Relaxed structures: Imm2 Cu2SnTe3(101) on P-3m1 CaMg2Bi2(0001)

3 cells of Cu2SnTe3(101) on 7 of CaMg2Bi2(0001), with [3-1-3] along [5-4-10]; the film is strained by −2.8% and −3.0% in the plane and +2.5% along its normal. The learned potential PET-MAD placed the film on the substrate, for up to three pairs of terminations. DFT then relaxed up to 6 Å on each side of the interface, with the rest of the substrate held and the rest of the film rigid, and the same atoms of each slab alone.

The interface (42 Bi, 21 Ca, 24 Cu, 42 Mg, 12 Sn and 36 Te atoms), relaxed in r2SCAN+rVV10:
177
Lattice="-2.367 12.2996 0 -9.4682 -8.1997 0 0 0 48" pbc="T T F"
Mg -9.469 -2.73 6.78
Mg -4.735 -2.73 6.78
Mg -7.102 1.37 6.78
Mg -2.368 1.37 6.78
Mg -9.469 5.47 6.78
Mg -4.735 5.47 6.78
Mg -2.368 9.57 6.78
Bi -9.467 -5.464 7.399
Bi -7.1 -1.364 7.399
Bi -2.366 -1.364 7.399
Bi -9.467 2.736 7.399
Bi -4.733 2.736 7.399
Bi -7.1 6.836 7.399
Bi -2.366 6.836 7.399
Ca -7.096 -4.098 9.368
Ca -9.463 0.002 9.368
Ca -4.729 0.002 9.368
Ca -11.83 4.101 9.368
Ca -7.096 4.101 9.368
Ca -2.362 4.101 9.368
Ca -4.729 8.201 9.368
Bi -9.468 -2.733 11.228
Bi -4.734 -2.733 11.228
Bi -7.101 1.367 11.228
Bi -2.367 1.367 11.228
Bi -9.468 5.467 11.228
Bi -4.734 5.466 11.228
Bi -2.367 9.566 11.228
Mg -9.468 -5.466 12.221
Mg -7.101 -1.367 12.221
Mg -2.367 -1.367 12.221
Mg -9.468 2.733 12.221
Mg -4.734 2.733 12.221
Mg -7.101 6.833 12.221
Mg -2.367 6.833 12.221
Mg -9.468 -2.733 14.19
Mg -4.734 -2.733 14.19
Mg -7.101 1.367 14.19
Mg -2.367 1.367 14.19
Mg -9.468 5.467 14.19
Mg -4.734 5.466 14.19
Mg -2.367 9.566 14.19
Bi -9.468 -5.466 15.183
Bi -7.101 -1.367 15.183
Bi -2.367 -1.367 15.183
Bi -9.468 2.733 15.183
Bi -4.734 2.733 15.183
Bi -7.101 6.833 15.183
Bi -2.367 6.833 15.183
Ca -7.101 -4.1 17.031
Ca -9.468 0 17.031
Ca -4.734 0 17.031
Ca 0 0 17.031
Ca -7.101 4.1 17.031
Ca -2.367 4.1 17.031
Ca -4.734 8.2 17.031
Bi -9.468 -2.733 18.878
Bi -4.734 -2.733 18.878
Bi -7.101 1.367 18.878
Bi -2.367 1.367 18.878
Bi -9.468 5.467 18.878
Bi -4.734 5.466 18.878
Bi -2.367 9.566 18.878
Mg -9.468 -5.466 19.872
Mg -7.101 -1.367 19.872
Mg -2.367 -1.367 19.872
Mg -9.468 2.733 19.872
Mg -4.734 2.733 19.872
Mg -7.101 6.833 19.872
Mg -2.367 6.833 19.872
Mg -9.468 -2.733 21.841
Mg -4.734 -2.733 21.841
Mg -7.101 1.367 21.841
Mg -2.367 1.367 21.841
Mg -9.468 5.467 21.841
Mg -4.734 5.466 21.841
Mg -2.367 9.566 21.841
Bi -9.453 -5.459 22.835
Bi -7.102 -1.391 22.826
Bi -2.338 -1.363 22.821
Bi -9.483 2.709 22.823
Bi -7.121 6.843 22.832
Bi -2.377 6.85 22.83
Bi -4.733 2.739 22.903
Ca -4.703 -0.098 24.64
Ca -9.459 -0.069 24.659
Ca -11.771 4.128 24.681
Ca -7.24 4.119 24.677
Ca -2.276 4.177 24.684
Ca -4.776 8.24 24.65
Ca -7.122 -4.107 24.794
Bi -7.126 1.183 26.428
Bi -4.886 5.581 26.425
Bi -2.197 1.402 26.487
Bi -9.599 -2.647 26.648
Bi -4.618 -2.643 26.559
Bi -2.333 9.549 26.619
Mg -4.732 2.716 26.65
Bi -9.475 5.303 26.668
Mg -7.212 6.905 27.369
Mg -9.398 -5.388 27.499
Mg -7.042 -1.46 27.49
Mg -2.305 -1.193 27.592
Mg -9.236 2.539 27.71
Mg -2.655 6.75 27.681
Sn -7.149 -4.053 29.145
Cu -5.162 6.541 29.134
Cu -4.288 -1.74 29.239
Cu -7.705 0.476 29.178
Cu -1.236 1.237 29.209
Sn -4.853 2.916 29.346
Cu -1.162 5.319 29.275
Cu -8.88 4.501 29.358
Sn -2.408 9.638 29.553
Te -9.946 -0.54 30.131
Te -3.42 0.605 30.288
Te -7.573 6.438 30.332
Te -4.979 8.905 30.289
Te -9.581 -4.867 30.439
Te -6.515 -1.574 30.447
Te -11.174 3.983 30.376
Te -3.52 5.119 30.447
Te -7.401 2.62 30.477
Cu -11.04 3.726 32.941
Cu -4.861 9.05 32.866
Cu -9.582 -4.587 32.995
Cu -6.326 -1.738 33.028
Sn -10.372 -0.325 33.026
Cu -7.212 2.292 33.007
Cu -3.873 5.115 32.973
Sn -3.27 0.99 33.08
Sn -7.978 6.473 33.15
Te -8.638 -2.388 33.795
Te -1.514 -1.068 33.782
Te -6.178 4.449 33.808
Te -8.142 -6.348 34.05
Te -4.738 -3.418 34.056
Te -5.775 0.485 34.05
Te -9.472 2.049 34.056
Te -2.371 3.415 34.056
Te -3.408 7.318 34.05
Cu -7.952 -6.438 36.579
Cu -4.703 -3.612 36.594
Cu -5.585 0.395 36.579
Cu -9.437 1.854 36.594
Cu -2.336 3.221 36.594
Cu -3.218 7.228 36.579
Sn -8.777 -2.186 36.661
Sn -1.675 -0.82 36.661
Sn -6.409 4.647 36.661
Te -7.027 -4.218 37.45
Te -4.66 2.616 37.45
Te -2.293 9.449 37.45
Te -4.166 -1.387 37.64
Te -7.862 0.194 37.642
Te -0.76 1.561 37.642
Te -8.9 4.079 37.64
Te -1.799 5.446 37.64
Te -5.495 7.027 37.642
Cu -3.964 -1.354 40.187
Cu -7.929 -0.006 40.188
Cu -0.828 1.361 40.188
Cu -8.698 4.112 40.187
Cu -1.597 5.479 40.187
Cu -5.562 6.827 40.188
Sn -7.133 -4.098 40.36
Sn -4.766 2.735 40.36
Sn -2.399 9.568 40.36
Te -9.687 -4.593 41.207
Te -6.276 -1.644 41.208
Te -10.167 -0.593 41.239
Te -3.066 0.773 41.239
Te -7.32 2.241 41.207
Te -11.01 3.823 41.208
Te -3.909 5.19 41.208
Te -7.8 6.24 41.239
Te -4.953 9.074 41.207

The strained slab of Imm2 Cu2SnTe3(101) alone (24 Cu, 12 Sn and 36 Te atoms), relaxed in r2SCAN+rVV10:
72
Lattice="-2.367 12.2996 0 -9.4682 -8.1997 0 0 0 25.6" pbc="T T F"
Sn -7.261 -3.939 6.54
Sn -4.894 2.894 6.54
Sn -2.526 9.727 6.54
Cu -4.009 -1.365 7.859
Te -10.318 -0.412 7.924
Cu -7.9 0.034 7.858
Te -3.217 0.954 7.924
Cu -0.799 1.401 7.858
Cu -8.743 4.101 7.859
Cu -1.642 5.468 7.859
Te -7.951 6.421 7.924
Cu -5.533 6.868 7.858
Te -9.479 -4.518 8.228
Te -6.377 -1.84 8.238
Te -7.112 2.315 8.228
Te -11.111 3.627 8.239
Te -4.01 4.994 8.239
Te -4.745 9.148 8.228
Cu -9.549 -4.563 10.767
Cu -6.316 -1.772 10.783
Sn -10.405 -0.312 10.769
Sn -3.304 1.054 10.769
Cu -7.182 2.27 10.767
Cu -11.05 3.695 10.783
Cu -3.949 5.061 10.783
Sn -8.038 6.521 10.769
Cu -4.815 9.103 10.767
Te -8.633 -2.361 11.593
Te -1.532 -0.994 11.593
Te -6.266 4.472 11.593
Te -8.132 -6.366 11.834
Te -4.728 -3.436 11.84
Te -5.765 0.468 11.834
Te -9.462 2.031 11.84
Te -2.361 3.398 11.84
Te -3.398 7.301 11.834
Cu -7.941 -6.456 14.363
Cu -4.693 -3.63 14.378
Sn -8.766 -2.204 14.445
Sn -1.665 -0.837 14.445
Cu -5.574 0.377 14.363
Cu -9.427 1.836 14.378
Cu -2.325 3.203 14.378
Sn -6.399 4.629 14.445
Cu -3.207 7.211 14.363
Te -7.016 -4.235 15.234
Te -4.649 2.598 15.234
Te -2.282 9.431 15.234
Te -4.156 -1.405 15.424
Te -7.851 0.176 15.426
Te -0.75 1.543 15.426
Te -8.89 4.062 15.424
Te -1.788 5.428 15.424
Te -5.484 7.01 15.426
Cu -3.953 -1.372 17.971
Cu -7.919 -0.024 17.972
Cu -0.818 1.343 17.972
Cu -8.688 4.095 17.971
Cu -1.587 5.461 17.971
Cu -5.552 6.809 17.972
Sn -7.122 -4.116 18.144
Sn -4.755 2.718 18.144
Sn -2.388 9.551 18.144
Te -9.676 -4.61 18.991
Te -6.266 -1.661 18.992
Te -10.157 -0.611 19.023
Te -3.056 0.756 19.023
Te -7.309 2.223 18.991
Te -11 3.805 18.992
Te -3.899 5.172 18.992
Te -7.79 6.222 19.023
Te -4.942 9.056 18.991
